Relaxed structures from a DFT study of an ordered monolayer of the alkyne C8H6 (R-C≡CH → RCC* + ½ H2, R = phenyl) on bare Ru(0001)

They can include metastable forms, forms that only their symmetry keeps from distorting, and reference structures, such as a clean host or a free molecule. Many lattices were held, and may come from another functional. Learned potentials proposed many of the starting structures, and made any amorphous part.

A slab (16 C, 10 H and 28 Ru atoms), relaxed in rev-vdW-DF2 with the first 14 atoms held:
54
Lattice="-9.4395 2.3357 0 0 -4.6713 0 0 0 30" pbc="T T F"
Ru -5.394 -3.114 1
Ru -2.697 -3.114 1
Ru 0 -3.114 1
Ru -6.742 -0.779 1
Ru -4.045 -0.779 1
Ru -1.349 -0.779 1
Ru -8.091 1.557 1
Ru -1.349 -3.893 3.126
Ru -8.091 -1.557 3.126
Ru -5.394 -1.557 3.126
Ru -2.697 -1.557 3.126
Ru 0 -1.557 3.126
Ru -6.742 0.779 3.126
Ru -4.045 0.779 3.126
Ru -5.409 -3.131 5.238
Ru -0.014 -3.123 5.238
Ru -2.704 -3.123 5.276
Ru -6.758 -0.774 5.275
Ru -4.049 -0.782 5.264
Ru -1.353 -0.785 5.256
Ru -8.093 1.54 5.27
Ru -1.371 -3.941 7.391
Ru -8.052 -1.544 7.372
Ru -5.369 -1.52 7.353
Ru -2.744 -1.538 7.368
Ru -9.425 0.802 7.365
Ru -3.958 0.755 7.379
Ru -6.794 0.759 7.486
C -5.385 -3.137 8.629
C -0.113 -3.176 8.664
C -4.277 -2.408 9.051
C -8.399 -0.201 9.086
H -2.464 -0.521 9.907
C -3.798 -2.154 10.411
C -7.987 0.089 10.468
H -6.513 -1.485 10.561
C -2.855 -1.156 10.712
H -9.375 1.728 10.661
C -7.021 -0.694 11.116
H -5.049 0.961 11.237
C -8.646 1.103 11.182
C -4.315 -2.934 11.463
C -2.442 -0.948 12.025
H -1.734 -0.146 12.244
C -6.746 -0.486 12.468
C -8.366 1.303 12.532
C -3.892 -2.728 12.773
H -5.999 -1.113 12.961
C -2.95 -1.736 13.06
H -8.877 2.101 13.076
C -7.419 0.508 13.181
H -4.299 -3.354 13.572
H -2.618 -1.572 14.089
H -7.198 0.671 14.239

A slab (16 C, 10 H and 28 Ru atoms), relaxed in rev-vdW-DF2 with the first 14 atoms held:
54
Lattice="-5.394 -4.6713 0 1.3485 -7.007 0 0 0 30" pbc="T T F"
Ru -4.045 -10.121 1
Ru -2.697 -7.786 1
Ru 0 -7.786 1
Ru -4.045 -5.45 1
Ru -1.348 -5.45 1
Ru -2.697 -3.114 1
Ru 0 -3.114 1
Ru -4.045 -8.564 3.126
Ru -1.348 -8.564 3.126
Ru -2.697 -6.228 3.126
Ru 0 -6.228 3.126
Ru -4.045 -3.893 3.126
Ru -1.348 -3.893 3.126
Ru 0 -1.557 3.126
Ru 0.002 -7.788 5.233
Ru -1.342 -5.46 5.249
Ru 0.007 -3.118 5.243
Ru -4.064 -10.133 5.309
Ru -2.694 -7.78 5.251
Ru -4.051 -5.442 5.261
Ru -2.697 -3.115 5.256
Ru -4.01 -8.522 7.336
Ru -4.015 -3.863 7.34
Ru -1.407 -8.612 7.366
Ru -2.713 -6.23 7.375
Ru -1.301 -3.876 7.376
Ru 0.058 -1.548 7.374
Ru 0.099 -6.174 7.623
C -0.164 -8.09 8.707
C -1.645 -5.443 8.783
C -0.541 -4.751 9.187
C -0.403 -0.467 9.203
H -3.742 -7.808 9.524
H -3.593 -3.774 10.134
C 0.067 -4.325 10.437
C -4.172 -8.196 10.464
C 0.058 -0.312 10.573
C -4.185 -4.259 10.921
H -1.601 -1.48 11.319
H -2.656 -7.233 11.644
C -0.706 -0.915 11.597
C -3.557 -7.852 11.66
H -1.363 -5.387 11.656
C -0.473 -4.756 11.664
C -3.812 -4.137 12.258
H -2.925 -3.553 12.518
C -4.106 -8.282 12.87
C 0.13 -4.393 12.866
C -0.321 -0.8 12.927
C -4.568 -4.745 13.263
H -0.917 -1.28 13.707
H -3.635 -8.004 13.816
H -0.298 -4.743 13.81
H -4.27 -4.643 14.309

A slab (16 C, 10 H and 28 Ru atoms), relaxed in rev-vdW-DF2 with the first 14 atoms held:
54
Lattice="-5.394 -4.6713 0 1.3485 -7.007 0 0 0 30" pbc="T T F"
Ru -4.045 -10.121 1
Ru -2.697 -7.786 1
Ru 0 -7.786 1
Ru -4.045 -5.45 1
Ru -1.348 -5.45 1
Ru -2.697 -3.114 1
Ru 0 -3.114 1
Ru -4.045 -8.564 3.126
Ru -1.348 -8.564 3.126
Ru -2.697 -6.228 3.126
Ru 0 -6.228 3.126
Ru -4.045 -3.893 3.126
Ru -1.348 -3.893 3.126
Ru 0 -1.557 3.126
Ru -0.014 -7.782 5.243
Ru -4.049 -10.114 5.265
Ru -2.706 -7.785 5.266
Ru -1.35 -5.456 5.277
Ru -4.044 -5.44 5.261
Ru -2.703 -3.093 5.262
Ru -0.016 -3.116 5.255
Ru -4.065 -8.565 7.331
Ru -2.705 -6.247 7.333
Ru 0.03 -6.195 7.396
Ru -1.304 -3.964 7.419
Ru -4.079 -3.899 7.382
Ru 0.074 -1.584 7.366
Ru -1.391 -8.508 7.505
C 0.027 -7.717 8.724
C -2.788 -3.083 8.684
C -0.212 -1.207 9.339
C -1.977 -3.936 9.364
H -3.256 -7.102 9.846
H 0.072 -5.299 10.501
C -5.068 -6.199 10.624
C -1.809 -4.265 10.748
C -3.833 -6.872 10.752
C -0.674 -4.953 11.225
H -3.657 -3.281 11.301
H -0.036 -7.756 11.693
C -2.774 -3.806 11.679
C -0.419 -1.25 11.794
C -3.364 -7.261 11.999
H -2.41 -7.789 12.079
C -0.502 -5.149 12.592
H 0.396 -5.655 12.957
C -2.6 -4.023 13.039
C 0.064 -1.629 13.04
C -4.107 -6.971 13.148
C -1.461 -4.692 13.502
H -3.355 -3.671 13.747
H -0.526 -1.419 13.937
H -3.734 -7.272 14.131
H -1.317 -4.852 14.573

A slab (16 C, 10 H and 32 Ru atoms), relaxed in rev-vdW-DF2 with the first 16 atoms held:
58
Lattice="0 9.3427 0 -5.394 0 0 0 0 30" pbc="T T F"
Ru -2.697 1.557 1
Ru 0 1.557 1
Ru -4.045 3.893 1
Ru -1.349 3.893 1
Ru -2.697 6.228 1
Ru 0 6.228 1
Ru -4.045 8.564 1
Ru -1.349 8.564 1
Ru -4.045 0.779 3.126
Ru -1.349 0.779 3.126
Ru -2.697 3.114 3.126
Ru 0 3.114 3.126
Ru -4.045 5.45 3.126
Ru -1.349 5.45 3.126
Ru -2.697 7.786 3.126
Ru 0 7.786 3.126
Ru -2.692 1.548 5.246
Ru -1.337 3.883 5.231
Ru -5.39 6.221 5.242
Ru -4.033 8.557 5.235
Ru -5.387 1.542 5.278
Ru -4.031 3.889 5.275
Ru -2.688 6.214 5.277
Ru -1.335 8.561 5.277
Ru -5.337 3.08 7.349
Ru -4.145 0.733 7.386
Ru -1.362 0.786 7.41
Ru -2.712 3.213 7.379
Ru -1.447 5.408 7.382
Ru -4.06 5.457 7.397
Ru -2.639 7.754 7.361
Ru -0.008 7.884 7.374
C -2.68 1.536 8.641
C -5.357 6.216 8.636
C -3.825 2.226 9.038
C -1.141 6.856 9.004
H -0.578 3.741 9.842
H -3.239 5.758 10.347
C -1.641 7.217 10.341
C -4.289 2.495 10.403
H -0.142 8.757 10.621
C -0.012 3.305 10.675
C -2.725 6.536 10.92
C -0.981 8.221 11.076
H -2.721 1.292 11.283
C -3.585 1.93 11.486
C -0.405 3.565 11.985
H -1.273 4.204 12.172
C -3.138 6.849 12.215
C -1.395 8.522 12.372
H -3.986 6.314 12.651
C -3.983 2.186 12.796
C -2.475 7.84 12.945
H -0.87 9.3 12.933
C -5.086 3.008 13.052
H -3.423 1.742 13.624
H -2.804 8.084 13.958
H -5.391 3.213 14.081

A slab (16 C, 10 H and 32 Ru atoms), relaxed in rev-vdW-DF2 with the first 16 atoms held:
58
Lattice="-2.697 9.3427 0 -5.394 0 0 0 0 30" pbc="T T F"
Ru -5.394 1.557 1
Ru -2.697 1.557 1
Ru -4.045 3.893 1
Ru -1.349 3.893 1
Ru -5.394 6.228 1
Ru -2.697 6.228 1
Ru -6.742 8.564 1
Ru -4.045 8.564 1
Ru -4.045 0.779 3.126
Ru -1.349 0.779 3.126
Ru -5.394 3.114 3.126
Ru -2.697 3.114 3.126
Ru -6.742 5.45 3.126
Ru -4.045 5.45 3.126
Ru -5.394 7.786 3.126
Ru -2.697 7.786 3.126
Ru -5.38 1.561 5.236
Ru -4.037 8.557 5.242
Ru -2.683 1.553 5.277
Ru -4.039 3.888 5.252
Ru -1.335 3.886 5.272
Ru -5.388 6.224 5.264
Ru -2.687 6.235 5.264
Ru -6.743 8.56 5.291
Ru -6.714 5.482 7.342
Ru -3.98 0.762 7.38
Ru -1.341 0.882 7.363
Ru -5.467 3.1 7.395
Ru -2.685 3.11 7.389
Ru -4.077 5.483 7.377
Ru -5.511 7.755 7.391
Ru -2.714 7.764 7.41
C -4.042 8.554 8.621
C -3.938 3.824 8.681
C -5.196 9.246 8.996
C -5.068 4.481 9.103
H -1.896 5.921 9.84
C -2.923 0.338 10.339
C -5.574 4.744 10.448
H -7.408 8.473 10.399
H -1.234 1.68 10.554
C -6.73 5.506 10.689
C -2.119 1.258 11.042
C -6.773 9.169 10.953
H -3.98 3.605 11.367
C -4.872 4.21 11.548
C -1.772 5.746 11.989
H -2.675 6.339 12.155
C -4.397 0.194 12.261
C -2.446 1.621 12.346
H -7.993 9.128 12.729
C -5.308 4.456 12.847
H -1.81 2.333 12.877
C -3.582 1.084 12.963
C -6.453 5.227 13.074
H -4.748 4.042 13.69
H -3.837 1.368 13.987
H -6.791 5.421 14.095

A slab (32 Ru atoms), relaxed in rev-vdW-DF2 with the first 16 atoms held:
32
Lattice="-2.697 9.3427 0 -5.394 0 0 0 0 30" pbc="T T F"
Ru -5.394 1.557 1
Ru -2.697 1.557 1
Ru -4.045 3.893 1
Ru -1.349 3.893 1
Ru -5.394 6.228 1
Ru -2.697 6.228 1
Ru -6.742 8.564 1
Ru -4.045 8.564 1
Ru -4.045 0.779 3.126
Ru -1.349 0.779 3.126
Ru -5.394 3.114 3.126
Ru -2.697 3.114 3.126
Ru -6.742 5.45 3.126
Ru -4.045 5.45 3.126
Ru -5.394 7.786 3.126
Ru -2.697 7.786 3.126
Ru -5.394 1.557 5.269
Ru -2.697 1.557 5.269
Ru -4.046 3.892 5.269
Ru -1.348 3.892 5.27
Ru -5.394 6.228 5.269
Ru -2.698 6.228 5.27
Ru -6.743 8.563 5.27
Ru -4.046 8.564 5.269
Ru -4.047 0.779 7.338
Ru -1.351 0.78 7.338
Ru -5.397 3.116 7.338
Ru -2.698 3.117 7.338
Ru -6.745 5.451 7.338
Ru -4.047 5.451 7.338
Ru -5.396 7.788 7.338
Ru -2.699 7.788 7.338

A slab (16 C, 10 H and 32 Ru atoms), relaxed in rev-vdW-DF2 with the first 16 atoms held:
58
Lattice="-6.7425 -2.3357 0 1.3485 -7.007 0 0 0 30" pbc="T T F"
Ru -5.394 -7.786 1
Ru -2.697 -7.786 1
Ru -4.045 -5.45 1
Ru -1.349 -5.45 1
Ru -5.394 -3.114 1
Ru -2.697 -3.114 1
Ru 0 -3.114 1
Ru -1.349 -0.779 1
Ru -4.045 -8.564 3.126
Ru -5.394 -6.228 3.126
Ru -2.697 -6.228 3.126
Ru 0 -6.228 3.126
Ru -4.046 -3.893 3.126
Ru -1.349 -3.893 3.126
Ru -2.697 -1.557 3.126
Ru 0 -1.557 3.126
Ru -2.695 -7.797 5.243
Ru -1.347 -5.458 5.24
Ru -4.049 -5.444 5.25
Ru -2.709 -3.11 5.234
Ru -5.396 -7.78 5.261
Ru -5.393 -3.111 5.261
Ru -0.005 -3.108 5.261
Ru -1.368 -0.796 5.3
Ru -5.391 -6.197 7.318
Ru 0.025 -6.183 7.337
Ru 0.048 -1.554 7.349
Ru -4.12 -8.586 7.385
Ru -2.667 -6.215 7.36
Ru -4.078 -3.926 7.387
Ru -1.275 -3.895 7.372
Ru -2.615 -1.496 7.618
C -2.818 -3.385 8.743
C -3.051 -7.766 8.755
C -1.915 -7.134 9.17
C -1.652 -2.838 9.185
H 0.645 -6.448 9.838
H -5.758 -4.773 9.79
C -1.439 -6.582 10.426
C -1.067 -2.538 10.484
C -0.09 -6.251 10.632
C 0.313 -2.336 10.655
H -3.418 -6.598 11.296
C -2.365 -6.354 11.465
H -2.988 -2.568 11.474
C -1.912 -2.418 11.606
C 0.329 -5.712 11.844
C -5.907 -4.345 11.904
H -5.358 -7.807 11.993
H -4.829 -4.191 12.012
C -1.941 -5.814 12.675
C -0.594 -5.494 12.871
C -1.388 -2.09 12.852
C -0.013 -1.881 13.006
H -2.668 -5.632 13.472
H -2.057 -1.983 13.709
H -0.265 -5.066 13.821
H -6.349 -3.95 13.985

A slab (32 Ru atoms), relaxed in rev-vdW-DF2 with the first 16 atoms held:
32
Lattice="0 9.3427 0 -5.394 0 0 0 0 30" pbc="T T F"
Ru -2.697 1.557 1
Ru 0 1.557 1
Ru -4.045 3.893 1
Ru -1.349 3.893 1
Ru -2.697 6.228 1
Ru 0 6.228 1
Ru -4.045 8.564 1
Ru -1.349 8.564 1
Ru -4.045 0.779 3.126
Ru -1.349 0.779 3.126
Ru -2.697 3.114 3.126
Ru 0 3.114 3.126
Ru -4.045 5.45 3.126
Ru -1.349 5.45 3.126
Ru -2.697 7.786 3.126
Ru 0 7.786 3.126
Ru -2.696 1.555 5.259
Ru 0 1.553 5.259
Ru -4.044 3.889 5.259
Ru -1.347 3.89 5.259
Ru -5.393 6.227 5.259
Ru -2.697 6.224 5.259
Ru -4.044 8.561 5.259
Ru -1.347 8.561 5.259
Ru -4.05 0.777 7.332
Ru -1.347 0.775 7.331
Ru -2.699 3.118 7.332
Ru 0 3.11 7.331
Ru -4.044 5.447 7.331
Ru -1.353 5.448 7.332
Ru -2.697 7.782 7.331
Ru -0.001 7.789 7.332

A slab (8 C, 5 H and 20 Ru atoms), relaxed in rev-vdW-DF2 with the first 10 atoms held:
33
Lattice="-6.7425 -2.3357 0 0 -4.6713 0 0 0 30" pbc="T T F"
Ru -4.045 -5.45 1
Ru -5.394 -3.114 1
Ru -2.697 -3.114 1
Ru 0 -3.114 1
Ru -1.349 -0.779 1
Ru -5.394 -6.228 3.126
Ru -4.045 -3.893 3.126
Ru -1.349 -3.893 3.126
Ru -2.697 -1.557 3.126
Ru 0 -1.557 3.126
Ru -4.036 -5.462 5.238
Ru -6.736 -5.456 5.276
Ru -5.383 -3.123 5.262
Ru -2.692 -3.11 5.262
Ru -1.346 -0.779 5.269
Ru -1.34 -3.876 7.33
Ru -5.469 -6.222 7.406
Ru -4.066 -3.879 7.367
Ru -2.647 -1.594 7.41
Ru -0.018 -1.54 7.351
C -3.905 -5.527 8.702
C -5.071 -4.926 9.085
H -0.892 -2.831 9.972
C -5.661 -4.336 10.281
C -0.279 -2.171 10.595
H -3.814 -3.365 10.854
C -4.868 -3.511 11.108
C -0.842 -1.51 11.687
H -1.906 -1.638 11.905
C -5.436 -2.86 12.198
C -0.055 -0.68 12.487
H -4.819 -2.205 12.819
H -0.499 -4.821 13.332

A slab (8 C, 5 H and 20 Ru atoms), relaxed in rev-vdW-DF2 with the first 10 atoms held:
33
Lattice="-6.7425 -2.3357 0 0 -4.6713 0 0 0 30" pbc="T T F"
Ru -4.045 -5.45 1
Ru -5.394 -3.114 1
Ru -2.697 -3.114 1
Ru 0 -3.114 1
Ru -1.349 -0.779 1
Ru -5.394 -6.228 3.126
Ru -4.045 -3.893 3.126
Ru -1.349 -3.893 3.126
Ru -2.697 -1.557 3.126
Ru 0 -1.557 3.126
Ru -2.694 -3.115 5.212
Ru -4.017 -5.455 5.299
Ru -5.39 -3.113 5.256
Ru -0.003 -3.11 5.263
Ru -1.37 -0.783 5.3
Ru -5.438 -6.226 7.328
Ru -6.685 -3.885 7.334
Ru -4.124 -3.935 7.37
Ru -1.251 -3.934 7.374
Ru -2.694 -1.461 7.562
C -2.665 -3.161 8.585
C -2.791 -4.485 9.06
H -4.53 -1.572 10.212
C -2.867 -4.884 10.478
C -3.832 -5.801 10.931
H -1.227 -3.598 11.054
C -1.972 -4.318 11.404
C -3.904 -1.467 12.28
H -4.656 -2.186 12.616
C -2.037 -4.674 12.75
C -3.003 -5.581 13.193
H -1.332 -4.231 13.459
H -3.054 -1.186 14.249

A slab (8 C, 5 H and 20 Ru atoms), relaxed in rev-vdW-DF2 with the first 10 atoms held:
33
Lattice="-6.7425 -2.3357 0 0 -4.6713 0 0 0 30" pbc="T T F"
Ru -4.045 -5.45 1
Ru -5.394 -3.114 1
Ru -2.697 -3.114 1
Ru 0 -3.114 1
Ru -1.349 -0.779 1
Ru -5.394 -6.228 3.126
Ru -4.045 -3.893 3.126
Ru -1.349 -3.893 3.126
Ru -2.697 -1.557 3.126
Ru 0 -1.557 3.126
Ru -1.336 -0.771 5.24
Ru -4.041 -5.461 5.254
Ru -5.393 -3.125 5.267
Ru -2.697 -3.13 5.269
Ru -0.01 -3.11 5.263
Ru -1.367 -3.934 7.325
Ru -0.049 -1.595 7.347
Ru -5.455 -6.288 7.404
Ru -4.096 -3.894 7.395
Ru -2.685 -1.567 7.394
C -3.859 -2.224 8.797
C -5.019 -2.826 9.141
H -0.877 -4.918 9.909
C -5.68 -3.469 10.268
C -0.309 -0.952 10.523
H -3.879 -4.501 10.879
C -4.941 -4.345 11.092
C -0.934 -1.653 11.556
H -2.006 -1.517 11.726
C -5.569 -5.029 12.127
C -0.199 -2.526 12.357
H -4.993 -5.72 12.748
H -0.689 -3.084 13.158

A slab (20 Ru atoms), relaxed in rev-vdW-DF2 with the first 10 atoms held:
20
Lattice="-6.7425 -2.3357 0 0 -4.6713 0 0 0 30" pbc="T T F"
Ru -4.045 -5.45 1
Ru -5.394 -3.114 1
Ru -2.697 -3.114 1
Ru 0 -3.114 1
Ru -1.349 -0.779 1
Ru -5.394 -6.228 3.126
Ru -4.045 -3.893 3.126
Ru -1.349 -3.893 3.126
Ru -2.697 -1.557 3.126
Ru 0 -1.557 3.126
Ru -6.74 -5.455 5.269
Ru -4.043 -5.455 5.27
Ru -5.392 -3.119 5.269
Ru -2.695 -3.119 5.27
Ru -1.346 -0.783 5.269
Ru -5.393 -6.235 7.341
Ru -6.741 -3.899 7.342
Ru -4.044 -3.898 7.341
Ru -1.345 -3.899 7.342
Ru -2.694 -1.564 7.34
